Relaxed point defects in Fe2SiGeZrSc (Pmma)

Each is one defect in a periodic cell, named by the atoms that it adds and removes. Nearby atoms may have rearranged, and its site needn't be the most stable one. Unless it was free, the lattice is the bulk crystal's, which may come from another functional.

One Sc vacancy (Fe16Ge8Sc7Si8Zr8, net moment 39.5 μB), relaxed in r2SCAN:
47
Lattice="5.2958 -5.3139 -6.8608 5.2958 5.3139 -6.8608 5.2958 5.3139 6.8608" pbc="T T T"
Zr 9.26 -0.006 -11.348
Sc 9.292 2.657 -9.208
Ge 6.62 -2.657 -8.492
Si 9.274 0.008 -8.545
Ge 6.62 2.657 -8.545
Ge 11.916 2.657 -8.463
Fe 5.31 1.295 -6.862
Fe 7.93 1.295 -6.862
Fe 5.31 4.019 -6.862
Fe 7.93 4.019 -6.862
Fe 7.954 -1.277 -6.849
Fe 10.572 1.274 -6.844
Fe 10.572 4.04 -6.844
Fe 13.259 4.04 -6.844
Ge 4.066 -2.657 -5.199
Si 6.62 -0.078 -5.193
Ge 9.26 2.657 -5.194
Si 11.916 5.321 -5.187
Si 6.62 5.392 -5.193
Zr 3.964 0.006 -4.488
Zr 9.275 0.006 -4.488
Sc 6.62 2.657 -4.535
Sc 11.916 2.657 -4.521
Zr 9.275 5.308 -4.488
Zr 6.62 -0.015 -2.374
Zr 6.62 5.329 -2.374
Zr 11.916 5.311 -2.37
Sc 3.964 2.657 -2.328
Sc 9.275 2.657 -2.328
Sc 9.243 7.971 -2.348
Si 3.978 -0.008 -1.684
Si 9.262 -0.008 -1.684
Ge 6.62 2.657 -1.692
Si 9.262 5.322 -1.684
Fe 2.659 1.277 0.012
Fe 5.305 1.31 -0.006
Fe 7.935 1.31 -0.006
Fe 10.581 1.277 0.012
Fe 5.305 4.004 -0.006
Fe 7.935 4.004 -0.006
Fe 10.581 4.037 0.012
Fe 7.963 6.588 0.017
Ge 3.878 2.657 1.662
Si 6.62 5.306 1.674
Ge 9.275 7.971 1.667
Sc 6.62 2.657 2.327
Zr 6.62 5.317 4.491

One Zr vacancy (Fe16Ge8Sc8Si8Zr7, net moment 40.4 μB), relaxed in r2SCAN:
47
Lattice="5.2958 -5.3139 -6.8608 5.2958 5.3139 -6.8608 5.2958 5.3139 6.8608" pbc="T T T"
Zr 9.269 0 -11.373
Sc 9.259 2.672 -9.204
Ge 6.62 -2.651 -8.553
Ge 6.62 2.651 -8.553
Si 9.327 0 -8.531
Ge 11.916 2.588 -8.527
Fe 7.938 -1.288 -6.873
Fe 7.938 1.288 -6.873
Fe 10.574 1.309 -6.894
Fe 7.966 3.996 -6.897
Fe 10.598 4.035 -6.866
Fe 13.233 4.035 -6.866
Si 6.62 5.314 -5.316
Si 6.62 0 -5.189
Ge 9.256 2.666 -5.194
Si 11.916 5.314 -5.178
Sc 11.916 2.647 -4.553
Sc 6.62 -2.675 -4.531
Zr 3.965 0 -4.513
Zr 9.275 0 -4.513
Sc 6.62 2.675 -4.531
Zr 9.267 5.314 -4.513
Zr 6.62 0 -2.389
Zr 11.916 5.314 -2.387
Sc 3.963 2.642 -2.343
Sc 9.277 2.642 -2.343
Sc 9.277 7.986 -2.343
Si 3.979 0 -1.699
Si 9.261 0 -1.699
Ge 6.62 2.726 -1.666
Si 9.208 5.314 -1.67
Fe 2.67 1.318 -0.037
Fe 5.302 1.279 -0.005
Fe 7.937 1.279 -0.005
Fe 10.569 1.318 -0.037
Fe 5.278 4.005 -0.033
Fe 7.961 4.005 -0.033
Fe 10.597 4.026 -0.012
Fe 7.961 6.623 -0.033
Fe 10.597 6.602 -0.012
Fe 10.569 9.31 -0.037
Si 6.62 5.314 1.618
Ge 3.96 2.648 1.667
Ge 9.28 2.648 1.667
Ge 9.28 7.98 1.667
Sc 6.62 2.667 2.308
Zr 6.62 5.314 4.457

One Fe vacancy (Fe15Ge8Sc8Si8Zr8, net moment 37.6 μB), relaxed in r2SCAN:
47
Lattice="5.2958 -5.3139 -6.8608 5.2958 5.3139 -6.8608 5.2958 5.3139 6.8608" pbc="T T T"
Zr 9.278 0.013 -11.382
Sc 9.271 2.657 -9.225
Si 9.274 0.004 -8.55
Ge 6.615 -2.666 -8.45
Ge 6.627 2.649 -8.532
Ge 11.912 2.651 -8.534
Fe 7.955 -1.284 -6.856
Fe 5.296 -1.215 -6.861
Fe 5.296 1.285 -6.861
Fe 7.941 1.29 -6.861
Fe 10.592 1.291 -6.861
Fe 5.296 3.998 -6.861
Fe 7.947 4.011 -6.864
Fe 10.592 4.023 -6.861
Fe 13.236 4.011 -6.857
Si 6.627 0.003 -5.174
Ge 9.271 2.651 -5.188
Si 6.636 5.294 -5.215
Si 11.909 5.304 -5.178
Sc 6.601 -2.673 -4.576
Zr 3.966 -0.011 -4.479
Zr 9.267 0.001 -4.463
Sc 6.623 2.654 -4.52
Sc 11.913 2.657 -4.497
Zr 9.271 5.308 -4.477
Zr 6.617 -0.006 -2.384
Zr 6.62 5.315 -2.398
Zr 11.921 5.303 -2.382
Sc 9.287 2.641 -2.285
Sc 3.967 2.662 -2.338
Sc 9.264 7.968 -2.341
Si 3.979 -0.01 -1.682
Ge 6.617 2.663 -1.672
Si 9.26 5.317 -1.687
Si 9.252 -0.02 -1.646
Fe 2.694 1.271 0.004
Fe 5.296 1.302 0
Fe 7.897 1.271 -0.004
Fe 5.296 4.021 0
Fe 7.932 4.03 -0.005
Fe 7.947 6.604 0
Ge 9.272 2.648 1.589
Ge 3.975 2.663 1.672
Si 6.614 5.318 1.689
Ge 9.261 7.963 1.671
Sc 6.625 2.662 2.338
Zr 6.609 5.327 4.521

One Ge vacancy (Fe16Ge7Sc8Si8Zr8, net moment 38.4 μB), relaxed in r2SCAN:
47
Lattice="5.2958 -5.3139 -6.8608 5.2958 5.3139 -6.8608 5.2958 5.3139 6.8608" pbc="T T T"
Zr 9.273 0.005 -11.326
Sc 9.312 2.657 -9.178
Ge 6.62 -2.657 -8.518
Si 9.275 0.01 -8.519
Ge 6.62 2.657 -8.513
Fe 5.293 -4.027 -6.854
Fe 5.293 -1.287 -6.854
Fe 7.946 -1.287 -6.854
Fe 5.29 1.292 -6.853
Fe 7.949 1.292 -6.853
Fe 10.658 1.332 -6.907
Fe 5.29 4.022 -6.853
Fe 7.949 4.022 -6.853
Fe 10.658 3.982 -6.907
Fe 13.173 3.982 -6.907
Si 6.62 -0.001 -5.175
Ge 9.272 2.657 -5.2
Si 6.62 5.315 -5.175
Si 11.916 5.31 -5.184
Sc 6.62 -2.657 -4.567
Zr 3.977 -0.005 -4.466
Zr 9.263 -0.005 -4.466
Sc 6.62 2.657 -4.508
Sc 11.916 2.657 -4.531
Zr 9.263 5.319 -4.466
Zr 11.916 5.319 -2.377
Zr 6.62 -0.024 -2.34
Sc 3.974 2.657 -2.33
Sc 9.266 2.657 -2.33
Zr 6.62 5.338 -2.34
Sc 9.224 7.971 -2.317
Si 3.979 -0.01 -1.658
Si 9.26 -0.01 -1.658
Si 9.26 5.324 -1.658
Ge 6.62 2.657 -1.644
Fe 2.65 1.287 0.007
Fe 5.293 1.28 0.015
Fe 7.946 1.28 0.015
Fe 5.293 4.034 0.015
Fe 7.946 4.034 0.015
Fe 7.877 6.646 -0.046
Ge 3.971 2.657 1.679
Ge 9.268 2.657 1.679
Si 6.62 5.318 1.677
Ge 9.263 7.971 1.661
Sc 6.62 2.657 2.353
Zr 6.62 5.309 4.484

One Si vacancy (Fe16Ge8Sc8Si7Zr8, net moment 38.3 μB), relaxed in r2SCAN:
47
Lattice="5.2958 -5.3139 -6.8608 5.2958 5.3139 -6.8608 5.2958 5.3139 6.8608" pbc="T T T"
Zr 9.267 0 -11.37
Sc 9.268 2.653 -9.216
Ge 6.62 -2.656 -8.533
Si 9.264 0 -8.545
Ge 6.62 2.656 -8.533
Ge 11.916 2.66 -8.545
Fe 7.94 -1.295 -6.871
Fe 7.94 1.295 -6.871
Fe 10.588 1.296 -6.877
Fe 10.59 4.022 -6.876
Fe 13.241 4.022 -6.876
Fe 5.307 -4.062 -6.848
Fe 5.307 4.062 -6.848
Fe 7.932 4.062 -6.848
Si 6.62 0 -5.201
Ge 9.258 2.665 -5.21
Si 11.916 5.314 -5.204
Sc 6.62 -2.673 -4.54
Zr 3.977 0 -4.489
Zr 9.263 0 -4.489
Sc 6.62 2.673 -4.54
Sc 11.916 2.658 -4.535
Zr 9.269 5.314 -4.509
Zr 6.62 0 -2.406
Sc 3.972 2.661 -2.355
Sc 9.267 2.661 -2.355
Zr 11.916 5.314 -2.405
Sc 9.267 7.967 -2.355
Zr 6.62 5.314 -2.335
Si 3.974 0 -1.691
Si 9.266 0 -1.691
Ge 6.62 2.654 -1.685
Si 9.272 5.314 -1.684
Fe 2.636 1.252 0.013
Fe 5.294 1.292 -0.015
Fe 7.945 1.292 -0.015
Fe 5.293 4.018 -0.016
Fe 7.947 4.018 -0.016
Fe 10.595 4.019 -0.01
Fe 7.947 6.61 -0.016
Fe 10.595 6.609 -0.01
Ge 3.962 2.649 1.651
Ge 9.277 2.649 1.651
Si 6.62 5.314 1.66
Ge 9.277 7.979 1.651
Sc 6.62 2.656 2.326
Zr 6.62 5.314 4.482
